Relaxed surfaces of FeMoF6 (P-3m1)

Miller indices refer to the conventional cell with roughly a = 7.5 Å, c = 7.6 Å. A slab's termination, or an adsorbate's site, needn't be the most stable one. Unless it was free, the lattice is the bulk crystal's, which may come from another functional.

A (0001) slab (36 F, 6 Fe and 6 Mo atoms, net moment 4 μB), relaxed in r2SCAN+U with the first 21 atoms held:
48
Lattice="7.5653 0 0 -3.7827 6.5656 0 0 0 28.48" pbc="T T F"
Mo 1.891 3.278 11.45
Mo 5.674 3.278 11.45
Mo 0 6.561 11.45
F 0 2.65 11.891
F -1.478 5.226 11.877
F 1.478 5.226 11.877
F 3.783 0.45 13.449
F 2.293 3.052 13.448
F 5.272 3.052 13.448
F 0 2.788 15.031
F -1.351 5.151 15.045
F 1.351 5.151 15.045
Fe 1.891 3.277 15.32
Fe 5.674 3.277 15.32
Fe 0 6.56 15.32
F 2.432 1.402 15.596
F 5.133 1.402 15.596
F 3.783 3.766 15.609
F -1.49 3.502 17.192
F 1.49 3.502 17.192
F 0 6.103 17.191
F -1.375 5.06 7.031
F 1.375 5.06 7.031
F 0 2.764 7.239
F 2.437 1.513 7.269
F 5.129 1.513 7.269
Fe 0 6.537 7.456
Fe -1.861 3.306 7.591
Fe 1.861 3.306 7.591
F 3.783 3.773 7.646
F -1.494 3.497 9.454
F 1.494 3.497 9.454
F 0 6.142 9.456
F 2.304 1.336 11.002
F 5.261 1.336 11.002
F 3.783 3.899 10.986
F 2.332 1.26 18.747
F 5.233 1.26 18.747
F 3.783 3.871 18.816
Mo 1.898 3.231 19.207
Mo 5.667 3.231 19.207
Mo 0 6.547 19.189
F 0 2.577 19.436
F -1.449 5.231 19.476
F 1.449 5.231 19.476
F 3.783 0.423 20.956
F 2.26 3.001 21.038
F 5.306 3.001 21.038

A (10-10) slab (72 F, 12 Fe and 12 Mo atoms, net moment 8 μB), relaxed in r2SCAN+U with the first 24 atoms held:
96
Lattice="7.741 0 0 0.0051 15.1546 0 0 0 27.6904" pbc="T T F"
F 7.468 6.235 12.441
F 7.471 13.812 12.441
F 7.453 1.38 12.451
F 4.314 1.501 12.52
F 4.301 6.108 12.514
F 7.456 8.957 12.451
F 4.316 9.078 12.52
F 4.304 13.685 12.514
F 1.873 0.017 13.384
F 1.876 7.594 13.384
Fe 0.001 0.012 13.845
Mo 3.872 0.012 13.845
Fe 0.004 7.589 13.845
Mo 3.874 7.589 13.845
F 5.87 0.007 14.306
F 5.873 7.584 14.306
F 0.278 1.366 15.249
F 3.445 1.494 15.176
F 3.432 6.1 15.17
F 0.293 6.221 15.24
F 0.28 8.943 15.249
F 3.447 9.071 15.176
F 3.435 13.678 15.17
F 0.295 13.799 15.24
F 1.772 3.784 6.434
F 6.088 11.575 6.587
Fe 1.888 3.771 8.177
Mo 6.014 11.251 8.44
F 4.358 9.931 8.535
F 4.378 12.59 8.611
F 3.258 2.469 8.671
F 3.279 5.055 8.674
F 7.596 9.903 8.73
F 0.603 2.45 8.837
F 7.549 12.684 8.776
F 0.631 5.096 8.858
F 4.382 0 9.949
F 4.423 7.536 9.956
F 7.506 7.559 10.15
F 7.52 15.149 10.135
F 5.916 2.281 10.27
F 5.93 5.261 10.283
Mo 3.897 1.897 10.544
F 2.002 9.022 10.537
Mo 4.016 9.456 10.508
F 5.971 10.102 10.542
Mo 4.006 13.23 10.523
F 1.972 13.625 10.506
Fe 0.04 1.884 10.608
Mo 3.91 5.647 10.551
Fe 0.051 5.667 10.62
Fe 0.135 9.436 10.592
Fe 0.099 13.261 10.593
F 5.964 12.735 10.708
F 1.926 1.472 10.924
F 1.938 6.08 10.927
F 0.5 11.341 11.001
F 0.303 3.777 11.13
F 3.521 11.337 11.106
F 3.423 3.773 11.189
F 4.323 3.828 16.502
F 7.443 3.824 16.561
F 4.23 11.418 16.585
F 7.251 11.415 16.69
F 5.808 1.521 16.763
F 5.82 6.129 16.767
F 1.788 10.02 16.982
Fe 7.695 1.935 17.07
Mo 3.837 1.954 17.139
Mo 3.85 5.704 17.146
Fe 7.706 5.717 17.082
Fe 7.652 9.495 17.097
F 1.781 12.653 17.148
Fe 7.616 13.32 17.099
F 5.779 9.13 17.185
Mo 3.745 9.526 17.168
Mo 3.736 13.299 17.182
F 5.749 13.734 17.154
F 1.816 2.34 17.408
F 1.83 5.32 17.421
F 0.24 0.042 17.54
F 0.231 7.607 17.556
F 3.323 0.065 17.735
F 3.364 7.601 17.741
F 7.115 2.506 18.833
F 7.143 5.151 18.854
F 0.202 10.072 18.914
F 4.467 2.546 19.016
F 4.488 5.132 19.02
F 0.155 12.853 18.961
F 3.374 10.166 19.079
F 3.393 12.824 19.155
Mo 1.737 11.505 19.251
Fe 5.859 3.83 19.513
F 1.663 11.181 21.103
F 5.974 3.817 21.256

A (01-11) slab (54 F, 9 Fe and 9 Mo atoms, net moment 8 μB), relaxed in r2SCAN+U with the first 32 atoms held:
72
Lattice="7.5773 0 0 3.7741 10.1446 0 0 0 30.1797" pbc="T T F"
F 7.558 9.38 12.16
F 6.211 5.355 12.308
F 8.933 5.359 12.292
F 1.471 0.749 12.624
F 6.078 0.764 12.619
F 5.27 7.93 12.88
F 9.849 7.936 12.886
F 7.571 3.106 12.976
F 3.771 5.843 13.737
Mo 7.567 1.283 13.916
Fe 5.665 6.355 13.916
Fe 9.454 6.355 13.916
F 7.559 6.868 14.094
F 9.058 4.774 14.946
F 3.759 9.605 14.855
F 6.06 4.78 14.951
F 1.478 1.802 15.212
F 6.085 1.817 15.208
F 5.119 7.356 15.523
F 9.974 7.351 15.539
F 3.772 3.331 15.672
Mo 1.878 3.401 16.417
Mo 5.666 3.401 16.417
Fe 3.765 8.474 16.417
F 7.561 3.472 17.162
F 5.132 9.596 17.294
F 9.988 9.592 17.31
F 2.277 5 17.621
F 5.247 4.986 17.626
F 2.274 2.028 17.888
F 5.272 2.022 17.882
F 3.77 7.343 17.978
F 5.949 3.199 7.591
F 8.79 6.238 7.565
F 7.403 8.662 7.766
Mo 7.633 7.089 8.765
F 7.638 1.649 8.924
F 3.821 2.489 9.025
Fe 5.761 2.22 9.061
Fe 1.945 2.059 9.258
F 2.42 0.25 9.804
F 5.357 0.479 9.831
F 7.457 5.367 9.842
F 6.208 7.707 10.13
F 8.961 7.69 10.144
F 6.132 3.19 10.643
F 1.405 3.349 10.611
F 3.767 9.165 10.661
Mo 5.683 9.259 11.389
Mo 9.444 9.301 11.391
Fe 7.567 4.29 11.464
F 7.57 10.119 18.845
Fe 1.833 0.405 18.912
Fe 5.685 0.4 18.881
Mo 3.767 5.591 18.949
F 7.509 0.955 19.123
F 3.807 3.777 19.964
F 5.186 8.934 20.015
F 9.842 8.959 19.951
F 2.372 6.27 20.274
F 5.177 6.311 20.275
F 5.234 1.346 20.602
F 2.257 1.432 20.616
F 7.546 7.673 20.801
Fe 3.761 2.343 21.177
Mo 5.693 7.803 21.606
Mo 9.433 7.823 21.588
F 3.783 7.898 22.315
F 6.134 9.36 22.505
F 3.78 2.92 22.826
F 6.125 6.476 22.823
F 8.781 8.37 23.267

A (11-20) slab (54 F, 9 Fe and 9 Mo atoms, net moment 6 μB), relaxed in r2SCAN+U with the first 34 atoms held:
72
Lattice="7.741 0 0 0.0026 13.1104 0 0 0 25.8372" pbc="T T F"
F 0.278 1.414 10.951
F 7.456 11.725 10.97
F 3.445 1.34 11.079
F 5.872 3.06 11.099
F 1.876 10.078 11.097
F 4.316 11.795 11.091
Fe 0.003 3.288 11.494
Mo 3.873 3.288 11.494
Fe 0.004 9.843 11.494
Mo 3.874 9.843 11.494
F 1.874 3.516 11.888
F 4.301 5.236 11.909
F 3.432 7.891 11.897
F 5.873 9.608 11.89
F 7.468 5.162 12.036
F 0.293 7.961 12.018
F 4.301 2.677 13.389
F 7.468 2.824 13.389
F 1.876 6.108 13.394
Fe 0.004 6.569 13.388
Mo 3.874 6.569 13.388
F 5.873 7.03 13.382
F 0.28 10.314 13.387
F 3.447 10.461 13.387
F 0.28 7.976 14.74
F 7.456 5.177 14.759
F 1.876 3.53 14.886
F 4.316 5.247 14.879
F 3.447 7.903 14.867
F 5.875 9.622 14.888
Fe 0.004 3.295 15.282
Mo 3.874 3.295 15.282
Fe 0.005 9.85 15.282
Mo 3.876 9.85 15.282
F 3.667 8.823 5.85
F 4.079 4.315 5.864
F 1.744 3.607 7.194
F 6 9.515 7.184
Mo 3.783 3.391 7.483
Mo 3.961 9.722 7.484
F 5.848 3.25 7.693
F 1.896 9.852 7.694
Fe 0.01 3.16 7.928
Fe 7.735 9.95 7.915
F 3.513 1.437 8.113
F 4.214 11.661 8.14
F 0.379 1.247 8.213
F 7.37 11.854 8.238
F 3.535 3.756 9.503
F 4.208 9.355 9.506
Fe 0 0.006 9.63
Mo 3.871 0.006 9.583
F 5.854 0.535 9.598
F 1.89 12.595 9.612
F 0.29 3.929 9.719
F 7.454 9.209 9.719
F 5.752 2.994 15.49
F 1.994 10.172 15.511
F 3.487 1.328 15.583
F 7.473 11.766 15.608
F 0.337 1.402 15.709
F 4.209 11.782 15.687
F 5.844 0.629 16.892
F 0.142 3.707 17.007
F 3.633 3.725 17.04
F 4.104 9.395 17.039
F 7.584 9.48 17.008
Fe 7.691 13.076 16.965
Mo 3.879 0.148 17.221
F 1.868 12.827 17.202
F 7.333 12.447 18.575
F 3.771 0.973 18.9
